Relaxed structures from a DFT study of Ru(CH2C(CH)CH2)(CO)3 adsorbed on Ru(10-11)

They can include metastable forms and reference structures, such as a clean host or a free molecule. Learned potentials proposed many of the starting structures, and made any amorphous part.

A slab (C7H5O3Ru97), relaxed in rev-vdW-DF2 with the first 48 atoms held:
112
Lattice="12.7002 0 0 -2.2867 12.4927 0 0 0 25" pbc="T T F"
Ru -0.196 1.928 6
Ru 6.154 1.928 6
Ru 1.54 4.01 6
Ru 7.89 4.01 6
Ru 3.275 6.092 6
Ru 9.625 6.092 6
Ru -1.339 8.174 6
Ru 5.011 8.174 6
Ru 0.396 10.256 6
Ru 6.746 10.256 6
Ru 2.132 12.338 6
Ru 8.482 12.338 6
Ru 2.401 1.528 6.343
Ru 8.751 1.528 6.343
Ru 4.136 3.61 6.343
Ru 10.486 3.61 6.343
Ru -0.478 5.692 6.343
Ru 5.872 5.692 6.343
Ru 1.257 7.774 6.343
Ru 7.607 7.774 6.343
Ru 2.993 9.856 6.343
Ru 9.343 9.856 6.343
Ru -1.622 11.938 6.343
Ru 4.728 11.938 6.343
Ru 4.419 1.61 8.058
Ru 10.769 1.61 8.058
Ru -0.196 3.692 8.058
Ru 6.154 3.692 8.058
Ru 1.54 5.774 8.058
Ru 7.89 5.774 8.058
Ru 3.275 7.856 8.058
Ru 9.625 7.856 8.058
Ru -1.339 9.939 8.058
Ru 5.011 9.939 8.058
Ru 0.396 12.021 8.058
Ru 6.746 12.021 8.058
Ru 0.665 1.21 8.401
Ru 7.015 1.21 8.401
Ru 2.401 3.292 8.401
Ru 8.751 3.292 8.401
Ru 4.136 5.374 8.401
Ru 10.486 5.374 8.401
Ru -0.478 7.456 8.401
Ru 5.872 7.456 8.401
Ru 1.257 9.539 8.401
Ru 7.607 9.539 8.401
Ru 2.993 11.621 8.401
Ru 9.343 11.621 8.401
Ru 9.029 1.294 10.144
Ru 1.529 7.532 10.137
Ru 3.282 9.626 10.128
Ru 9.625 9.625 10.134
Ru -1.366 11.715 10.1
Ru 5.01 11.724 10.138
Ru 2.678 1.299 10.15
Ru 4.405 3.377 10.151
Ru 10.761 3.381 10.152
Ru -0.209 5.472 10.165
Ru 6.144 5.467 10.155
Ru 7.89 7.54 10.155
Ru 5.296 0.88 10.495
Ru 11.616 0.888 10.48
Ru 7.011 2.949 10.511
Ru 0.665 2.99 10.476
Ru 2.394 5.072 10.476
Ru 8.741 5.054 10.484
Ru 10.482 7.144 10.502
Ru 4.127 7.155 10.482
Ru -0.502 9.225 10.471
Ru 5.867 9.245 10.493
Ru 1.24 11.303 10.463
Ru 7.585 11.309 10.481
Ru 0.947 0.97 12.137
Ru 2.69 3.064 12.142
Ru 4.442 5.127 12.144
Ru 6.175 7.209 12.143
Ru 1.529 9.255 12.133
Ru 7.966 9.254 12.139
Ru 3.285 11.324 12.132
Ru 9.663 11.363 12.131
Ru 7.293 0.944 12.226
Ru 9.069 3.045 12.152
Ru 10.78 5.102 12.152
Ru -0.179 7.197 12.195
Ru 9.929 0.59 12.415
Ru 5.258 2.683 12.416
Ru 11.631 2.66 12.424
Ru 0.665 4.731 12.426
Ru 7.006 4.743 12.426
Ru 2.409 6.788 12.422
Ru 8.726 6.796 12.433
Ru 3.551 0.602 12.52
Ru 4.131 8.867 12.453
Ru 10.471 8.906 12.519
Ru 5.974 10.93 12.497
Ru -0.508 10.998 12.47
C 0.207 9.516 13.697
O -0.593 8.528 14.012
C 3.679 10.705 14.076
Ru 1.554 10.983 14.225
C 7.022 0.529 14.355
H 3.877 9.616 14.371
C 4.841 11.556 14.422
C 3.283 0.489 14.546
H 6.029 0.913 14.622
C 6.1 10.945 14.702
H 7.821 1.051 14.898
H 6.125 9.901 15.027
H 6.905 11.569 15.099
O 2.957 1.153 15.465
C 1.602 10.748 16.1
O 1.65 10.62 17.247

A slab (C7H5O3Ru97), relaxed in rev-vdW-DF2 with the first 48 atoms held:
112
Lattice="12.7002 0 0 -2.2867 12.4927 0 0 0 25" pbc="T T F"
Ru -0.196 1.928 6
Ru 6.154 1.928 6
Ru 1.54 4.01 6
Ru 7.89 4.01 6
Ru 3.275 6.092 6
Ru 9.625 6.092 6
Ru -1.339 8.174 6
Ru 5.011 8.174 6
Ru 0.396 10.256 6
Ru 6.746 10.256 6
Ru 2.132 12.338 6
Ru 8.482 12.338 6
Ru 2.401 1.528 6.343
Ru 8.751 1.528 6.343
Ru 4.136 3.61 6.343
Ru 10.486 3.61 6.343
Ru -0.478 5.692 6.343
Ru 5.872 5.692 6.343
Ru 1.257 7.774 6.343
Ru 7.607 7.774 6.343
Ru 2.993 9.856 6.343
Ru 9.343 9.856 6.343
Ru -1.622 11.938 6.343
Ru 4.728 11.938 6.343
Ru 4.419 1.61 8.058
Ru 10.769 1.61 8.058
Ru -0.196 3.692 8.058
Ru 6.154 3.692 8.058
Ru 1.54 5.774 8.058
Ru 7.89 5.774 8.058
Ru 3.275 7.856 8.058
Ru 9.625 7.856 8.058
Ru -1.339 9.939 8.058
Ru 5.011 9.939 8.058
Ru 0.396 12.021 8.058
Ru 6.746 12.021 8.058
Ru 0.665 1.21 8.401
Ru 7.015 1.21 8.401
Ru 2.401 3.292 8.401
Ru 8.751 3.292 8.401
Ru 4.136 5.374 8.401
Ru 10.486 5.374 8.401
Ru -0.478 7.456 8.401
Ru 5.872 7.456 8.401
Ru 1.257 9.539 8.401
Ru 7.607 9.539 8.401
Ru 2.993 11.621 8.401
Ru 9.343 11.621 8.401
Ru 2.681 1.295 10.149
Ru 9.022 1.296 10.146
Ru 4.412 3.378 10.13
Ru 10.776 3.383 10.14
Ru -0.19 5.461 10.14
Ru 6.128 5.461 10.093
Ru 3.265 9.629 10.148
Ru 1.531 7.544 10.152
Ru 7.879 7.546 10.151
Ru 9.62 9.622 10.152
Ru -1.347 11.71 10.152
Ru 4.995 11.722 10.157
Ru 5.277 0.902 10.493
Ru 11.611 0.906 10.473
Ru 0.656 2.981 10.476
Ru 7.003 2.984 10.473
Ru 2.388 5.063 10.475
Ru 8.734 5.061 10.486
Ru 4.157 7.14 10.487
Ru 10.46 7.121 10.497
Ru -0.494 9.214 10.486
Ru 5.899 9.215 10.499
Ru 1.249 11.301 10.475
Ru 7.607 11.29 10.494
Ru 0.967 0.961 12.138
Ru 2.722 3.021 12.138
Ru 4.421 5.107 12.129
Ru -0.169 7.199 12.144
Ru 1.553 9.281 12.146
Ru 3.27 11.367 12.146
Ru 9.658 11.384 12.14
Ru 7.311 0.954 12.195
Ru 9.068 3.045 12.207
Ru 10.811 5.092 12.184
Ru 6.13 7.211 12.192
Ru 7.896 9.333 12.211
Ru 3.514 0.554 12.428
Ru 9.909 0.556 12.423
Ru 11.653 2.635 12.435
Ru 0.674 4.742 12.421
Ru 6.956 4.712 12.448
Ru 2.392 6.825 12.423
Ru 4.108 8.924 12.41
Ru 10.536 8.926 12.422
Ru -0.481 10.999 12.422
Ru 5.841 11.001 12.41
Ru 5.228 2.649 12.511
Ru 8.825 6.816 12.477
C 7.644 3.204 13.637
O 6.839 2.227 13.982
Ru 8.873 4.79 14.324
C 6.213 7.256 14.341
C 7.577 7.76 14.42
C 7.787 9.21 14.368
C 8.744 6.907 14.535
H 5.449 7.975 14.677
H 6.932 9.809 14.72
H 6.052 6.258 14.765
H 8.73 9.56 14.806
C 10.569 4.542 15.141
H 9.593 7.373 15.056
O 11.55 4.358 15.734
C 7.983 4.698 15.992
O 7.45 4.67 17.015

A slab (C7H5O3Ru97), relaxed in rev-vdW-DF2 with the first 48 atoms held:
112
Lattice="12.7002 0 0 -2.2867 12.4927 0 0 0 25" pbc="T T F"
Ru -0.196 1.928 6
Ru 6.154 1.928 6
Ru 1.54 4.01 6
Ru 7.89 4.01 6
Ru 3.275 6.092 6
Ru 9.625 6.092 6
Ru -1.339 8.174 6
Ru 5.011 8.174 6
Ru 0.396 10.256 6
Ru 6.746 10.256 6
Ru 2.132 12.338 6
Ru 8.482 12.338 6
Ru 2.401 1.528 6.343
Ru 8.751 1.528 6.343
Ru 4.136 3.61 6.343
Ru 10.486 3.61 6.343
Ru -0.478 5.692 6.343
Ru 5.872 5.692 6.343
Ru 1.257 7.774 6.343
Ru 7.607 7.774 6.343
Ru 2.993 9.856 6.343
Ru 9.343 9.856 6.343
Ru -1.622 11.938 6.343
Ru 4.728 11.938 6.343
Ru 4.419 1.61 8.058
Ru 10.769 1.61 8.058
Ru -0.196 3.692 8.058
Ru 6.154 3.692 8.058
Ru 1.54 5.774 8.058
Ru 7.89 5.774 8.058
Ru 3.275 7.856 8.058
Ru 9.625 7.856 8.058
Ru -1.339 9.939 8.058
Ru 5.011 9.939 8.058
Ru 0.396 12.021 8.058
Ru 6.746 12.021 8.058
Ru 0.665 1.21 8.401
Ru 7.015 1.21 8.401
Ru 2.401 3.292 8.401
Ru 8.751 3.292 8.401
Ru 4.136 5.374 8.401
Ru 10.486 5.374 8.401
Ru -0.478 7.456 8.401
Ru 5.872 7.456 8.401
Ru 1.257 9.539 8.401
Ru 7.607 9.539 8.401
Ru 2.993 11.621 8.401
Ru 9.343 11.621 8.401
Ru 2.677 1.299 10.15
Ru 9.017 1.298 10.149
Ru -0.205 5.461 10.143
Ru 1.523 7.551 10.137
Ru 9.649 9.636 10.141
Ru -1.348 11.714 10.148
Ru 4.994 11.713 10.149
Ru 4.41 3.377 10.16
Ru 10.763 3.382 10.152
Ru 6.139 5.457 10.152
Ru 7.874 7.55 10.159
Ru 3.272 9.634 10.153
Ru 5.286 0.899 10.49
Ru 11.613 0.903 10.483
Ru 0.66 2.981 10.477
Ru 7.01 2.992 10.484
Ru 2.41 5.062 10.49
Ru 8.729 5.078 10.487
Ru 4.135 7.136 10.496
Ru 10.466 7.149 10.485
Ru -0.496 9.226 10.484
Ru 5.843 9.218 10.473
Ru 1.253 11.306 10.473
Ru 7.603 11.313 10.467
Ru 0.968 0.962 12.142
Ru 7.32 0.975 12.142
Ru 2.686 3.015 12.135
Ru 9.067 3.033 12.142
Ru 10.802 5.107 12.137
Ru -0.18 7.195 12.135
Ru 1.524 9.312 12.131
Ru 7.945 9.317 12.104
Ru 9.662 11.384 12.125
Ru 4.402 5.086 12.219
Ru 6.157 7.185 12.177
Ru 3.287 11.365 12.15
Ru 3.538 0.565 12.425
Ru 9.908 0.599 12.419
Ru 5.274 2.608 12.429
Ru 11.626 2.657 12.427
Ru 0.65 4.737 12.417
Ru 7.051 4.701 12.43
Ru 8.793 6.782 12.429
Ru -0.477 11.013 12.421
Ru 2.321 6.805 12.455
Ru 4.091 8.898 12.489
Ru 10.543 8.913 12.489
Ru 5.884 11.002 12.597
C 8.38 8.772 14.031
C 3.61 7.349 14.116
C 4.726 6.386 14.231
C 6.092 6.896 14.264
Ru 6.492 8.917 14.297
C 4.463 4.977 14.399
C 5.773 11.445 14.443
H 3.924 8.387 14.487
O 9.531 8.602 14.477
H 6.815 6.21 14.742
H 2.709 7.104 14.725
H 5.277 4.381 14.83
H 3.472 4.69 14.764
O 5.615 11.957 15.481
C 6.361 8.977 16.176
O 6.339 8.971 17.334

A slab (C7H5O3Ru97), relaxed in rev-vdW-DF2 with the first 48 atoms held:
112
Lattice="12.7002 0 0 -2.2867 12.4927 0 0 0 25" pbc="T T F"
Ru -0.196 1.928 6
Ru 6.154 1.928 6
Ru 1.54 4.01 6
Ru 7.89 4.01 6
Ru 3.275 6.092 6
Ru 9.625 6.092 6
Ru -1.339 8.174 6
Ru 5.011 8.174 6
Ru 0.396 10.256 6
Ru 6.746 10.256 6
Ru 2.132 12.338 6
Ru 8.482 12.338 6
Ru 2.401 1.528 6.343
Ru 8.751 1.528 6.343
Ru 4.136 3.61 6.343
Ru 10.486 3.61 6.343
Ru -0.478 5.692 6.343
Ru 5.872 5.692 6.343
Ru 1.257 7.774 6.343
Ru 7.607 7.774 6.343
Ru 2.993 9.856 6.343
Ru 9.343 9.856 6.343
Ru -1.622 11.938 6.343
Ru 4.728 11.938 6.343
Ru 4.419 1.61 8.058
Ru 10.769 1.61 8.058
Ru -0.196 3.692 8.058
Ru 6.154 3.692 8.058
Ru 1.54 5.774 8.058
Ru 7.89 5.774 8.058
Ru 3.275 7.856 8.058
Ru 9.625 7.856 8.058
Ru -1.339 9.939 8.058
Ru 5.011 9.939 8.058
Ru 0.396 12.021 8.058
Ru 6.746 12.021 8.058
Ru 0.665 1.21 8.401
Ru 7.015 1.21 8.401
Ru 2.401 3.292 8.401
Ru 8.751 3.292 8.401
Ru 4.136 5.374 8.401
Ru 10.486 5.374 8.401
Ru -0.478 7.456 8.401
Ru 5.872 7.456 8.401
Ru 1.257 9.539 8.401
Ru 7.607 9.539 8.401
Ru 2.993 11.621 8.401
Ru 9.343 11.621 8.401
Ru 2.681 1.299 10.149
Ru 9.018 1.301 10.144
Ru 10.765 3.376 10.138
Ru 7.863 7.549 10.086
Ru 3.263 9.628 10.148
Ru 9.618 9.627 10.143
Ru -1.347 11.71 10.149
Ru 5.004 11.705 10.144
Ru 4.419 3.38 10.15
Ru -0.202 5.454 10.184
Ru 6.153 5.46 10.156
Ru 1.535 7.543 10.153
Ru 5.277 0.896 10.472
Ru 11.637 0.877 10.494
Ru 0.652 2.99 10.483
Ru 7.008 2.995 10.492
Ru 2.384 5.064 10.484
Ru 8.758 5.071 10.486
Ru 4.124 7.132 10.476
Ru 10.49 7.14 10.474
Ru -0.505 9.222 10.494
Ru 5.896 9.217 10.489
Ru 1.242 11.299 10.485
Ru 7.636 11.284 10.498
Ru 0.985 0.981 12.141
Ru 7.3 0.963 12.139
Ru 2.727 3.024 12.142
Ru 9.054 3.029 12.133
Ru 4.456 5.106 12.144
Ru 6.131 7.198 12.136
Ru 1.568 9.285 12.146
Ru 3.29 11.365 12.143
Ru 10.783 5.115 12.194
Ru -0.166 7.171 12.225
Ru 7.874 9.297 12.202
Ru 9.635 11.428 12.206
Ru 3.548 0.586 12.424
Ru 9.857 0.595 12.406
Ru 5.264 2.645 12.43
Ru 11.607 2.625 12.411
Ru 2.456 6.84 12.42
Ru 8.704 6.812 12.394
Ru 4.13 8.915 12.419
Ru -0.425 11.015 12.419
Ru 5.847 11.004 12.412
Ru 0.751 4.661 12.493
Ru 7.032 4.712 12.505
Ru 10.547 8.927 12.481
C -0.454 6.006 13.973
C 8.825 5.87 14.151
Ru 10.54 6.93 14.296
C 7.951 9.417 14.353
C 9.32 9.907 14.422
C 9.542 11.355 14.361
O 0.365 5.233 14.521
C 10.479 9.041 14.544
O 8.063 5.032 14.614
H 7.198 10.156 14.672
H 8.693 11.963 14.713
H 7.78 8.431 14.798
H 10.491 11.701 14.791
H -1.358 9.493 15.053
C 10.605 6.729 16.179
O 10.608 6.626 17.329
